Relaxed surfaces of Al2CuAu3 (P4mm)

Miller indices refer to the conventional cell with roughly a = 3.3 Å, c = 8.5 Å. A slab's termination, or an adsorbate's site, needn't be the most stable one. Unless it was free, the lattice is the bulk crystal's, which may come from another functional.

A (110) slab (8 Al, 12 Au and 4 Cu atoms), relaxed in r2SCAN:
24
Lattice="4.6443 0 0 0 8.5835 0 0 0 21.1865" pbc="T T F"
Au 0 2.594 6.98
Au 0 5.471 7.048
Au 2.322 7.233 7.019
Cu 2.322 1.3 7.135
Al 2.322 4.078 7.122
Al 0 8.477 7.094
Cu 0 1.279 9.346
Al 0 4.045 9.303
Al 2.322 8.537 9.351
Au 2.322 2.592 9.515
Au 2.322 5.409 9.493
Au 0 7.265 9.505
Au 0 2.592 11.672
Au 0 5.409 11.694
Au 2.322 7.265 11.681
Cu 2.322 1.279 11.84
Al 0 8.537 11.835
Al 2.322 4.045 11.884
Cu 0 1.3 14.052
Al 0 4.078 14.065
Au 2.322 5.471 14.139
Al 2.322 8.477 14.093
Au 2.322 2.594 14.207
Au 0 7.233 14.167

A (110) slab with H added as an adsorbate (16 Al, 24 Au, 8 Cu and 1 H atoms), relaxed in r2SCAN with the first 24 atoms held:
49
Lattice="-9.2886 0 0 -4.6443 -8.5835 0 0 0 21.1865" pbc="T T F"
Au -9.289 -5.99 5.73
Au -4.644 -5.99 5.73
Au -9.289 -3.113 5.798
Au -4.644 -3.113 5.798
Au -6.966 -1.35 5.769
Au -2.322 -1.35 5.769
Al -9.289 -0.106 5.844
Al -4.644 -0.106 5.844
Cu -11.611 -7.284 5.885
Cu -6.966 -7.284 5.885
Al -11.611 -4.505 5.872
Al -6.966 -4.505 5.872
Cu -9.289 -7.304 8.096
Cu -4.644 -7.304 8.096
Al -9.289 -4.538 8.053
Al -4.644 -4.538 8.053
Al -6.966 -0.047 8.101
Al -2.322 -0.047 8.101
Au -6.966 -3.174 8.243
Au -2.322 -3.174 8.243
Au -11.611 -5.991 8.265
Au -6.966 -5.991 8.265
Au -9.289 -1.318 8.255
Au -4.644 -1.318 8.255
Au -9.262 -6 10.409
Au -9.235 -3.185 10.442
Au -4.613 -3.163 10.447
Au -6.944 -1.311 10.435
Au -2.26 -1.325 10.418
Au -4.623 -6.002 10.469
Cu -11.561 -7.302 10.593
Cu -6.953 -7.305 10.637
Al -11.573 -4.521 10.638
Al -6.928 -4.536 10.645
Al -4.603 -0.081 10.605
Al -9.247 -0.034 10.613
Cu -9.254 -7.275 12.759
Al -9.245 -4.5 12.797
Al -4.577 -4.461 12.804
Al -2.282 -0.214 12.835
Cu -4.637 -7.29 12.885
Au -11.588 -5.988 12.948
Au -6.878 -3.054 12.901
Au -2.272 -3.107 12.924
Au -9.225 -1.387 12.897
Al -6.928 -0.099 12.859
Au -6.958 -5.882 13.014
Au -4.601 -1.326 12.987
H -6.074 -7.261 13.825

A (110) slab with H added as an adsorbate (16 Al, 24 Au, 8 Cu and 1 H atoms), relaxed in r2SCAN with the first 24 atoms held:
49
Lattice="-9.2886 0 0 -4.6443 -8.5835 0 0 0 21.1865" pbc="T T F"
Au -9.289 -5.99 5.73
Au -4.644 -5.99 5.73
Au -9.289 -3.113 5.798
Au -4.644 -3.113 5.798
Au -6.966 -1.35 5.769
Au -2.322 -1.35 5.769
Al -9.289 -0.106 5.844
Al -4.644 -0.106 5.844
Cu -11.611 -7.284 5.885
Cu -6.966 -7.284 5.885
Al -11.611 -4.505 5.872
Al -6.966 -4.505 5.872
Cu -9.289 -7.304 8.096
Cu -4.644 -7.304 8.096
Al -9.289 -4.538 8.053
Al -4.644 -4.538 8.053
Al -6.966 -0.047 8.101
Al -2.322 -0.047 8.101
Au -6.966 -3.174 8.243
Au -2.322 -3.174 8.243
Au -11.611 -5.991 8.265
Au -6.966 -5.991 8.265
Au -9.289 -1.318 8.255
Au -4.644 -1.318 8.255
Au -9.271 -6.003 10.413
Au -4.626 -5.988 10.414
Au -6.955 -1.32 10.424
Au -9.273 -3.182 10.459
Au -4.612 -3.146 10.525
Au -2.281 -1.335 10.487
Cu -11.583 -7.31 10.594
Cu -6.957 -7.306 10.581
Al -6.944 -4.516 10.633
Al -4.615 -0.094 10.636
Al -9.263 -0.043 10.571
Al -11.591 -4.518 10.653
Cu -4.61 -7.308 12.812
Cu -9.222 -7.237 12.789
Al -4.62 -4.6 12.816
Al -9.234 -4.518 12.801
Al -6.922 -0.129 12.845
Al -2.249 -0.023 12.847
Au -6.886 -3.09 12.897
Au -9.249 -1.373 12.865
Au -11.579 -6.051 12.97
Au -6.918 -5.956 12.973
Au -2.285 -3.234 13.025
Au -4.621 -1.265 13.08
H -2.979 -1.769 13.842

A (110) slab with H added as an adsorbate (16 Al, 24 Au, 8 Cu and 1 H atoms), relaxed in r2SCAN with the first 24 atoms held:
49
Lattice="-9.2886 0 0 -4.6443 -8.5835 0 0 0 21.1865" pbc="T T F"
Au -9.289 -5.99 5.73
Au -4.644 -5.99 5.73
Au -9.289 -3.113 5.798
Au -4.644 -3.113 5.798
Au -6.966 -1.35 5.769
Au -2.322 -1.35 5.769
Al -9.289 -0.106 5.844
Al -4.644 -0.106 5.844
Cu -11.611 -7.284 5.885
Cu -6.966 -7.284 5.885
Al -11.611 -4.505 5.872
Al -6.966 -4.505 5.872
Cu -9.289 -7.304 8.096
Cu -4.644 -7.304 8.096
Al -9.289 -4.538 8.053
Al -4.644 -4.538 8.053
Al -6.966 -0.047 8.101
Al -2.322 -0.047 8.101
Au -6.966 -3.174 8.243
Au -2.322 -3.174 8.243
Au -11.611 -5.991 8.265
Au -6.966 -5.991 8.265
Au -9.289 -1.318 8.255
Au -4.644 -1.318 8.255
Au -9.289 -6.033 10.411
Au -4.644 -3.153 10.414
Au -7.01 -1.326 10.431
Au -2.279 -1.326 10.431
Au -4.644 -5.97 10.451
Au -9.289 -3.203 10.458
Cu -11.619 -7.313 10.608
Cu -6.958 -7.313 10.608
Al -4.644 -0.111 10.605
Al -9.289 -0.016 10.632
Al -11.609 -4.547 10.654
Al -6.969 -4.547 10.654
Cu -9.289 -7.43 12.804
Al -9.289 -4.522 12.832
Al -4.644 -4.359 12.807
Cu -4.644 -7.202 12.856
Au -11.479 -6.024 12.948
Au -7.098 -6.024 12.948
Au -7.018 -3.126 12.913
Au -2.271 -3.126 12.913
Al -6.93 -0.161 12.853
Al -2.358 -0.161 12.853
Au -4.644 -1.47 12.965
Au -9.289 -1.291 12.954
H -4.644 -5.853 13.808

A (110) slab with CO added as an adsorbate (16 Al, 24 Au, 1 C, 8 Cu and 1 O atoms), relaxed in r2SCAN with the first 24 atoms held:
50
Lattice="-9.2886 0 0 -4.6443 -8.5835 0 0 0 21.1865" pbc="T T F"
Au -9.289 -5.99 5.73
Au -4.644 -5.99 5.73
Au -9.289 -3.113 5.798
Au -4.644 -3.113 5.798
Au -6.966 -1.35 5.769
Au -2.322 -1.35 5.769
Al -9.289 -0.106 5.844
Al -4.644 -0.106 5.844
Cu -11.611 -7.284 5.885
Cu -6.966 -7.284 5.885
Al -11.611 -4.505 5.872
Al -6.966 -4.505 5.872
Cu -9.289 -7.304 8.096
Cu -4.644 -7.304 8.096
Al -9.289 -4.538 8.053
Al -4.644 -4.538 8.053
Al -6.966 -0.047 8.101
Al -2.322 -0.047 8.101
Au -6.966 -3.174 8.243
Au -2.322 -3.174 8.243
Au -11.611 -5.991 8.265
Au -6.966 -5.991 8.265
Au -9.289 -1.318 8.255
Au -4.644 -1.318 8.255
Au -9.291 -6.015 10.429
Au -9.291 -3.195 10.44
Au -4.647 -3.177 10.374
Au -6.994 -1.338 10.421
Au -2.299 -1.338 10.42
Cu -11.602 -7.329 10.569
Cu -6.979 -7.329 10.569
Au -4.647 -6.029 10.619
Al -11.615 -4.518 10.613
Al -6.967 -4.518 10.613
Al -4.647 -0.091 10.598
Al -9.291 -0.041 10.656
Cu -9.294 -7.36 12.791
Al -9.294 -4.5 12.814
Al -4.649 -4.303 12.764
Al -6.934 -0.164 12.811
Al -2.365 -0.165 12.81
Au -11.552 -5.981 12.877
Au -7.036 -5.981 12.876
Au -7.002 -3.108 12.924
Au -2.297 -3.108 12.923
Au -9.294 -1.375 12.913
Au -4.65 -1.423 12.952
Cu -4.649 -7.298 13.069
C -4.657 -6.911 14.884
O -4.662 -6.739 16.008

A (110) slab with CO added as an adsorbate (16 Al, 24 Au, 1 C, 8 Cu and 1 O atoms), relaxed in r2SCAN with the first 24 atoms held:
50
Lattice="-9.2886 0 0 -4.6443 -8.5835 0 0 0 21.1865" pbc="T T F"
Au -9.289 -5.99 5.73
Au -4.644 -5.99 5.73
Au -9.289 -3.113 5.798
Au -4.644 -3.113 5.798
Au -6.966 -1.35 5.769
Au -2.322 -1.35 5.769
Al -9.289 -0.106 5.844
Al -4.644 -0.106 5.844
Cu -11.611 -7.284 5.885
Cu -6.966 -7.284 5.885
Al -11.611 -4.505 5.872
Al -6.966 -4.505 5.872
Cu -9.289 -7.304 8.096
Cu -4.644 -7.304 8.096
Al -9.289 -4.538 8.053
Al -4.644 -4.538 8.053
Al -6.966 -0.047 8.101
Al -2.322 -0.047 8.101
Au -6.966 -3.174 8.243
Au -2.322 -3.174 8.243
Au -11.611 -5.991 8.265
Au -6.966 -5.991 8.265
Au -9.289 -1.318 8.255
Au -4.644 -1.318 8.255
Au -9.289 -6.004 10.434
Au -4.644 -5.993 10.445
Au -6.976 -1.316 10.417
Au -2.313 -1.316 10.417
Au -9.289 -3.173 10.483
Au -4.644 -3.178 10.536
Cu -11.604 -7.315 10.569
Cu -6.973 -7.315 10.569
Al -11.61 -4.537 10.614
Al -6.967 -4.537 10.614
Al -9.289 -0.051 10.602
Al -4.644 -0.07 10.606
Cu -9.289 -7.293 12.816
Cu -4.644 -7.256 12.828
Al -9.289 -4.535 12.831
Au -7.006 -3.092 12.844
Au -2.283 -3.092 12.844
Al -6.954 -0.097 12.84
Al -2.334 -0.097 12.84
Au -11.599 -5.983 12.922
Au -6.979 -5.983 12.922
Al -4.644 -4.51 12.923
Au -9.289 -1.299 12.939
Au -4.644 -1.352 12.951
C -4.644 -4.215 14.936
O -4.644 -4.08 16.064

A (110) slab (16 Al, 24 Au and 8 Cu atoms), relaxed in r2SCAN with the first 24 atoms held:
48
Lattice="-9.2886 0 0 -4.6443 -8.5835 0 0 0 21.1865" pbc="T T F"
Au -9.289 -5.99 5.73
Au -4.644 -5.99 5.73
Au -9.289 -3.113 5.798
Au -4.644 -3.113 5.798
Au -6.966 -1.35 5.769
Au -2.322 -1.35 5.769
Al -9.289 -0.106 5.844
Al -4.644 -0.106 5.844
Cu -11.611 -7.284 5.885
Cu -6.966 -7.284 5.885
Al -11.611 -4.505 5.872
Al -6.966 -4.505 5.872
Cu -9.289 -7.304 8.096
Cu -4.644 -7.304 8.096
Al -9.289 -4.538 8.053
Al -4.644 -4.538 8.053
Al -6.966 -0.047 8.101
Al -2.322 -0.047 8.101
Au -6.966 -3.174 8.243
Au -2.322 -3.174 8.243
Au -11.611 -5.991 8.265
Au -6.966 -5.991 8.265
Au -9.289 -1.318 8.255
Au -4.644 -1.318 8.255
Au -9.279 -5.998 10.422
Au -4.635 -6 10.422
Au -6.956 -1.319 10.435
Au -2.314 -1.318 10.435
Au -9.281 -3.173 10.452
Au -4.636 -3.173 10.455
Cu -11.6 -7.308 10.592
Cu -6.956 -7.307 10.594
Al -11.603 -4.534 10.633
Al -6.958 -4.534 10.634
Al -9.278 -0.061 10.597
Al -4.634 -0.059 10.596
Cu -9.296 -7.278 12.8
Cu -4.652 -7.29 12.798
Al -9.291 -4.515 12.803
Al -4.647 -4.517 12.806
Al -6.977 -0.112 12.849
Au -11.618 -5.993 12.949
Au -6.964 -3.112 12.891
Au -2.327 -3.112 12.889
Au -9.291 -1.358 12.922
Au -4.647 -1.341 12.922
Al -2.32 -0.112 12.85
Au -6.971 -5.992 12.95
